Relaxed surfaces of CuTiZnO4 (P4122)

Miller indices refer to the conventional cell with roughly a = 5.9 Å, c = 8.6 Å. A slab's termination, or an adsorbate's site, needn't be the most stable one. Unless it was free, the lattice is the bulk crystal's, which may come from another functional.

A (001) slab with OH added as an adsorbate (8 Cu, 1 H, 33 O, 8 Ti and 8 Zn atoms, net moment 1 μB), relaxed in r2SCAN with the first 29 atoms held:
58
Lattice="8.2573 0 0 0 8.2573 0 0 0 23.4916" pbc="T T F"
O 3.35 5.581 6.538
Zn 2.179 4.292 6.877
O 7.441 1.412 6.965
Cu 5.227 5.24 6.991
O 3.005 0.915 7.069
Cu 1.045 1.078 7.071
O 5.213 3.255 7.13
O 7.162 4.997 7.064
O 1.185 7.3 7.186
O 0.951 3.1 7.387
Ti 7.029 3.123 7.386
Ti 3.003 7.367 7.377
O 5.016 7.178 7.478
Zn 4.164 2.022 8.186
Zn 8.224 6.173 8.168
O 2.958 3.21 9.22
Cu 7.227 1.006 9.265
O 7.277 3.028 9.287
Ti 5.269 7.131 9.287
O 3.135 7.191 9.269
O 7.123 7.314 9.322
O 5.209 0.934 9.538
O 0.918 1.202 9.454
Ti 1.131 3.039 9.486
O 1.081 5.058 9.525
Cu 3.083 5.182 9.494
O 5.018 5.299 9.482
Zn 2.007 0.006 10.495
Zn 6.136 4.125 10.498
O 5.208 7.278 11.343
O 1.105 3.236 11.489
O 0.869 7.101 11.466
Cu 7.193 7.24 11.481
Ti 5.261 1.051 11.577
O 5.081 2.917 11.619
O 3.084 1.18 11.695
Cu 3.149 3.158 11.699
O 3.002 5.109 11.695
O 7.28 5.213 11.697
Ti 1.166 5.291 11.663
O 7.086 0.958 11.827
Zn 0.056 2.121 12.824
Zn 4.14 6.327 12.809
O 4.888 0.502 13.398
O 0.891 5.411 13.549
Ti 3.002 1.015 13.592
Ti 7.102 5.159 13.563
O 5.307 5.162 13.836
O 1.092 0.847 13.941
O 7.272 3.38 13.934
Cu 1.006 7.235 13.92
O 2.823 7.332 13.872
O 3.505 2.597 14.208
O 7.437 7.021 14.237
Cu 5.331 3.143 14.303
Zn 6.386 0.247 14.563
O 5.948 1.746 15.604
H 6.723 2.131 16.027

A (001) slab with OH added as an adsorbate (8 Cu, 1 H, 33 O, 8 Ti and 8 Zn atoms, net moment 1 μB), relaxed in r2SCAN with the first 29 atoms held:
58
Lattice="8.2573 0 0 0 8.2573 0 0 0 23.4916" pbc="T T F"
O 3.35 5.581 6.538
Zn 2.179 4.292 6.877
O 7.441 1.412 6.965
Cu 5.227 5.24 6.991
O 3.005 0.915 7.069
Cu 1.045 1.078 7.071
O 5.213 3.255 7.13
O 7.162 4.997 7.064
O 1.185 7.3 7.186
O 0.951 3.1 7.387
Ti 7.029 3.123 7.386
Ti 3.003 7.367 7.377
O 5.016 7.178 7.478
Zn 4.164 2.022 8.186
Zn 8.224 6.173 8.168
O 2.958 3.21 9.22
Cu 7.227 1.006 9.265
O 7.277 3.028 9.287
Ti 5.269 7.131 9.287
O 3.135 7.191 9.269
O 7.123 7.314 9.322
O 5.209 0.934 9.538
O 0.918 1.202 9.454
Ti 1.131 3.039 9.486
O 1.081 5.058 9.525
Cu 3.083 5.182 9.494
O 5.018 5.299 9.482
Zn 2.007 0.006 10.495
Zn 6.136 4.125 10.498
Ti 5.26 1.104 11.502
O 5.015 2.933 11.472
O 1.025 3.196 11.462
O 0.873 7.082 11.498
Cu 7.191 7.249 11.53
O 5.207 7.329 11.495
O 7.116 0.953 11.663
O 2.942 5.001 11.663
O 7.221 5.23 11.715
Ti 1.114 5.251 11.668
O 3.163 1.063 11.802
Cu 3.05 3.045 11.757
Zn 4.122 6.122 12.72
Zn 0.008 2.038 12.816
O 5.221 1.203 13.516
O 0.787 5.29 13.531
Ti 7.11 5.106 13.582
O 2.932 7.288 13.673
Ti 3.035 0.912 13.817
Cu 5.21 3.042 13.834
O 5.232 4.942 13.839
O 1.191 0.946 13.932
O 7.092 3.254 13.865
Cu 0.96 7.241 13.865
O 3.423 2.784 13.961
O 7.209 6.92 14.325
Zn 5.781 8.028 14.724
O 4.174 0.33 15.605
H 3.728 7.88 16.082

A (001) slab (8 Cu, 32 O, 8 Ti and 8 Zn atoms), relaxed in r2SCAN with the first 29 atoms held:
56
Lattice="8.2573 0 0 0 8.2573 0 0 0 23.4916" pbc="T T F"
O 3.35 5.581 6.538
Zn 2.179 4.292 6.877
O 7.441 1.412 6.965
Cu 5.227 5.24 6.991
O 3.005 0.915 7.069
Cu 1.045 1.078 7.071
O 5.213 3.255 7.13
O 7.162 4.997 7.064
O 1.185 7.3 7.186
O 0.951 3.1 7.387
Ti 7.029 3.123 7.386
Ti 3.003 7.367 7.377
O 5.016 7.178 7.478
Zn 4.164 2.022 8.186
Zn 8.224 6.173 8.168
O 2.958 3.21 9.22
Cu 7.227 1.006 9.265
O 7.277 3.028 9.287
Ti 5.269 7.131 9.287
O 3.135 7.191 9.269
O 7.123 7.314 9.322
O 5.209 0.934 9.538
O 0.918 1.202 9.454
Ti 1.131 3.039 9.486
O 1.081 5.058 9.525
Cu 3.083 5.182 9.494
O 5.018 5.299 9.482
Zn 2.007 0.006 10.495
Zn 6.136 4.125 10.498
Ti 5.26 1.09 11.509
O 5.046 2.928 11.536
O 1.079 3.197 11.455
O 0.889 7.09 11.509
Cu 7.212 7.206 11.499
O 5.211 7.329 11.468
O 3.147 1.101 11.707
Cu 3.098 3.123 11.724
O 2.995 5.073 11.671
O 7.264 5.196 11.723
Ti 1.14 5.258 11.703
O 7.087 0.92 11.774
Zn 0.034 2.109 12.807
Zn 4.097 6.215 12.827
O 0.888 5.212 13.515
Ti 2.899 1.011 13.608
O 5.079 1.034 13.609
Ti 7.135 5.021 13.616
O 5.316 5.089 13.811
O 1.083 0.877 13.866
Cu 5.172 3.058 13.922
O 7.135 3.217 13.924
O 3.034 7.392 13.927
O 3.31 2.723 14.026
Cu 1.1 7.147 14.004
Zn 6.306 8.098 14.121
O 7.478 6.809 14.453

A (001) slab (8 Cu, 32 O, 8 Ti and 8 Zn atoms), relaxed in HSE06+D4 with the first 29 atoms held:
56
Lattice="8.2573 0 0 0 8.2573 0 0 0 23.4916" pbc="T T F"
O 3.35 5.581 6.538
Zn 2.179 4.292 6.877
O 7.441 1.412 6.965
Cu 5.227 5.24 6.991
O 3.005 0.915 7.069
Cu 1.045 1.078 7.071
O 5.213 3.255 7.13
O 7.162 4.997 7.064
O 1.185 7.3 7.186
O 0.951 3.1 7.387
Ti 7.029 3.123 7.386
Ti 3.003 7.367 7.377
O 5.016 7.178 7.478
Zn 4.164 2.022 8.186
Zn 8.224 6.173 8.168
O 2.958 3.21 9.22
Cu 7.227 1.006 9.265
O 7.277 3.028 9.287
Ti 5.269 7.131 9.287
O 3.135 7.191 9.269
O 7.123 7.314 9.322
O 5.209 0.934 9.538
O 0.918 1.202 9.454
Ti 1.131 3.039 9.486
O 1.081 5.058 9.525
Cu 3.083 5.182 9.494
O 5.018 5.299 9.482
Zn 2.007 0.006 10.495
Zn 6.136 4.125 10.498
O 1.091 3.198 11.421
O 5.222 7.336 11.434
Ti 5.258 1.083 11.49
O 5.05 2.912 11.522
O 0.895 7.073 11.498
Cu 7.224 7.207 11.469
O 7.073 0.921 11.742
O 3.163 1.101 11.689
Cu 3.11 3.122 11.689
O 2.975 5.069 11.657
O 7.278 5.196 11.705
Ti 1.132 5.253 11.672
Zn 0.034 2.105 12.769
Zn 4.095 6.213 12.785
O 0.881 5.197 13.471
Ti 2.912 1.005 13.573
O 5.078 1.026 13.567
Ti 7.143 5.013 13.578
O 1.105 0.87 13.801
O 5.336 5.09 13.757
Cu 5.168 3.058 13.88
O 7.129 3.222 13.886
O 3.041 7.399 13.898
O 3.306 2.701 13.999
Cu 1.108 7.144 13.953
Zn 6.288 8.092 14.114
O 7.478 6.805 14.38

A (001) slab with OH added as an adsorbate (8 Cu, 1 H, 33 O, 8 Ti and 8 Zn atoms, net moment 1 μB), relaxed in HSE06+D4 with the first 29 atoms held:
58
Lattice="8.2573 0 0 0 8.2573 0 0 0 23.4916" pbc="T T F"
O 3.35 5.581 6.538
Zn 2.179 4.292 6.877
O 7.441 1.412 6.965
Cu 5.227 5.24 6.991
O 3.005 0.915 7.069
Cu 1.045 1.078 7.071
O 5.213 3.255 7.13
O 7.162 4.997 7.064
O 1.185 7.3 7.186
O 0.951 3.1 7.387
Ti 7.029 3.123 7.386
Ti 3.003 7.367 7.377
O 5.016 7.178 7.478
Zn 4.164 2.022 8.186
Zn 8.224 6.173 8.168
O 2.958 3.21 9.22
Cu 7.227 1.006 9.265
O 7.277 3.028 9.287
Ti 5.269 7.131 9.287
O 3.135 7.191 9.269
O 7.123 7.314 9.322
O 5.209 0.934 9.538
O 0.918 1.202 9.454
Ti 1.131 3.039 9.486
O 1.081 5.058 9.525
Cu 3.083 5.182 9.494
O 5.018 5.299 9.482
Zn 2.007 0.006 10.495
Zn 6.136 4.125 10.498
O 5.212 7.285 11.315
O 0.87 7.084 11.444
Ti 5.249 1.049 11.549
O 1.109 3.239 11.451
Cu 7.195 7.242 11.461
O 5.083 2.903 11.609
Ti 1.152 5.291 11.629
O 3.092 1.178 11.678
Cu 3.156 3.156 11.681
O 2.976 5.103 11.68
O 7.293 5.213 11.686
O 7.064 0.956 11.788
Zn 0.045 2.117 12.775
Zn 4.138 6.313 12.772
O 4.879 0.5 13.356
Ti 7.114 5.146 13.535
O 0.891 5.412 13.513
Ti 3.005 0.996 13.557
O 5.331 5.163 13.794
O 2.81 7.324 13.843
O 1.1 0.823 13.872
O 7.266 3.381 13.888
Cu 1.008 7.228 13.868
O 3.479 2.576 14.153
Cu 5.318 3.129 14.249
O 7.448 7.017 14.17
Zn 6.366 0.222 14.526
O 5.945 1.735 15.559
H 6.712 2.114 15.994
